Relaxed structures: Pnma SnSe(100) on R-3m BaTiF6(11-20)

3 cells of SnSe(100) on 2 of BaTiF6(11-20), with [011] along [1-102]; the film is strained by +3.8% and +3.1% in the plane and −1.9% along its normal. The learned potential PET-MAD placed the film on the substrate, for up to three pairs of terminations. DFT then relaxed up to 6 Å on each side of the interface, with the rest of the substrate held and the rest of the film rigid, and the same atoms of each slab alone.

The interface (10 Ba, 60 F, 24 Se, 24 Sn and 10 Ti atoms), relaxed in r2SCAN+rVV10:
128
Lattice="-1.3435 6.2508 0 -9.7385 0 0 0 0 53.76" pbc="T T F"
F -9.13 2.34 6.841
F -4.261 2.34 6.841
F -6.825 3.907 6.833
F -1.955 3.907 6.833
F -7.11 1.442 8.04
F -2.24 1.442 8.04
Ti -7.973 3.125 8.028
Ti -3.104 3.125 8.028
F -8.839 4.808 8.046
F -3.97 4.808 8.046
Ba -9.737 0.001 8.244
Ba -4.867 0.001 8.244
F -9.122 2.492 9.409
F -4.253 2.492 9.409
F -6.819 3.761 9.402
F -1.95 3.761 9.402
F -6.109 0.617 10.546
F -1.24 0.617 10.546
F -9.845 5.633 10.549
F -4.976 5.633 10.549
Ti -7.304 0 11.836
Ti -2.435 0 11.836
F -8.049 1.719 11.836
F -3.18 1.719 11.836
Ba -5.541 3.125 11.836
Ba -0.672 3.125 11.836
F -7.902 4.532 11.836
F -3.033 4.532 11.836
F -6.098 0.618 13.13
F -1.228 0.618 13.13
F -9.854 5.633 13.13
F -4.984 5.633 13.13
F -9.182 2.507 14.216
F -4.313 2.507 14.216
F -6.769 3.744 14.216
F -1.9 3.744 14.216
Ba -4.869 0 15.509
Ba 0 0 15.509
F -7.23 1.406 15.509
F -2.361 1.406 15.509
Ti -7.976 3.125 15.509
Ti -3.106 3.125 15.509
F -8.721 4.844 15.509
F -3.852 4.844 15.509
F -9.182 2.507 16.803
F -4.313 2.507 16.803
F -6.769 3.744 16.803
F -1.9 3.744 16.803
F -6.098 0.618 17.889
F -1.228 0.618 17.889
F -9.854 5.633 17.889
F -4.984 5.633 17.889
Ti -7.305 0.004 19.165
Ti -2.434 0 19.163
F -8.046 1.715 19.166
F -3.186 1.707 19.178
Ba -10.406 3.127 19.231
Ba -5.545 3.13 19.236
F -7.9 4.546 19.183
F -3.034 4.542 19.167
F -6.116 0.625 20.481
F -1.237 0.622 20.47
F -9.848 5.642 20.47
F -4.966 5.631 20.481
F -9.095 2.478 21.588
F -4.271 2.506 21.594
F -6.816 3.784 21.62
F -1.965 3.771 21.555
Ba -4.855 0.024 22.796
Ba -0.007 0.001 22.783
F -2.282 1.429 22.94
Ti -3.095 3.135 22.942
F -8.858 4.809 22.945
F -7.082 1.479 23.011
Ti -7.979 3.141 22.975
F -3.917 4.839 22.994
F -9.172 2.335 24.126
F -1.852 3.851 24.094
F -4.263 2.425 24.16
F -6.844 3.955 24.177
Sn -7.493 0.156 26.785
Sn -1.369 2.257 26.769
Sn -5.125 4.19 26.826
Se -4.758 0.596 26.997
Se -8.387 2.777 27.147
Se -2.38 4.832 27.078
Se -1.714 1.707 29.422
Se -9.09 5.876 29.421
Se -5.38 3.762 29.492
Sn -4.428 1.146 29.706
Sn -2.091 5.354 29.744
Sn -8.124 3.269 29.808
Sn -6.877 1.163 32.373
Sn -0.833 3.247 32.373
Sn -4.527 5.331 32.373
Se -9.603 0.641 32.715
Se -3.558 2.725 32.715
Se -7.252 4.808 32.715
Se -6.58 1.682 35.065
Se -10.274 3.766 35.065
Se -4.229 5.849 35.065
Sn -0.164 0.122 35.406
Sn -3.858 2.205 35.406
Sn -7.552 4.289 35.406
Sn -7.431 0.185 38.011
Sn -1.387 2.269 38.011
Sn -5.081 4.352 38.011
Se -4.71 0.711 38.348
Se -8.404 2.795 38.348
Se -2.36 4.878 38.348
Se -1.687 1.751 40.701
Se -5.381 3.835 40.701
Se -9.075 5.918 40.701
Sn -4.409 1.226 41.041
Sn -8.103 3.309 41.041
Sn -2.059 5.393 41.041
Sn -6.88 1.193 43.858
Sn -0.835 3.276 43.858
Sn -4.529 5.36 43.858
Se -9.623 0.653 44.133
Se -3.578 2.736 44.133
Se -7.272 4.82 44.133
Se -6.586 1.693 46.522
Se -10.28 3.776 46.522
Se -4.236 5.86 46.522
Sn -0.147 0.156 46.794
Sn -3.841 2.239 46.794
Sn -7.535 4.323 46.794

The strained slab of Pnma SnSe(100) alone (24 Se and 24 Sn atoms), relaxed in r2SCAN+rVV10:
48
Lattice="-1.3435 6.2508 0 -9.7385 0 0 0 0 33.6" pbc="T T F"
Sn -7.475 0.116 6.863
Sn -1.43 2.2 6.863
Sn -5.124 4.283 6.863
Se -4.742 0.646 7.142
Se -8.436 2.729 7.142
Se -2.391 4.813 7.142
Se -1.72 1.686 9.511
Se -5.414 3.769 9.511
Se -9.108 5.853 9.511
Sn -4.452 1.159 9.817
Sn -8.146 3.243 9.817
Sn -2.102 5.327 9.817
Sn -6.902 1.143 12.464
Sn -0.857 3.227 12.464
Sn -4.551 5.311 12.464
Se -9.627 0.621 12.805
Se -3.582 2.705 12.805
Se -7.276 4.788 12.805
Se -6.604 1.662 15.155
Se -10.298 3.746 15.155
Se -4.254 5.829 15.155
Sn -0.188 0.102 15.497
Sn -3.882 2.185 15.497
Sn -7.576 4.269 15.497
Sn -7.456 0.165 18.102
Sn -1.411 2.249 18.102
Sn -5.105 4.332 18.102
Se -4.734 0.691 18.438
Se -8.428 2.775 18.438
Se -2.384 4.858 18.438
Se -1.712 1.731 20.792
Se -5.406 3.815 20.792
Se -9.1 5.898 20.792
Sn -4.433 1.206 21.131
Sn -8.127 3.289 21.131
Sn -2.083 5.373 21.131
Sn -6.904 1.173 23.948
Sn -0.86 3.256 23.948
Sn -4.554 5.34 23.948
Se -9.647 0.633 24.224
Se -3.603 2.716 24.224
Se -7.296 4.8 24.224
Se -6.61 1.673 26.612
Se -10.304 3.756 26.612
Se -4.26 5.84 26.612
Sn -0.171 0.136 26.885
Sn -3.865 2.219 26.885
Sn -7.559 4.303 26.885
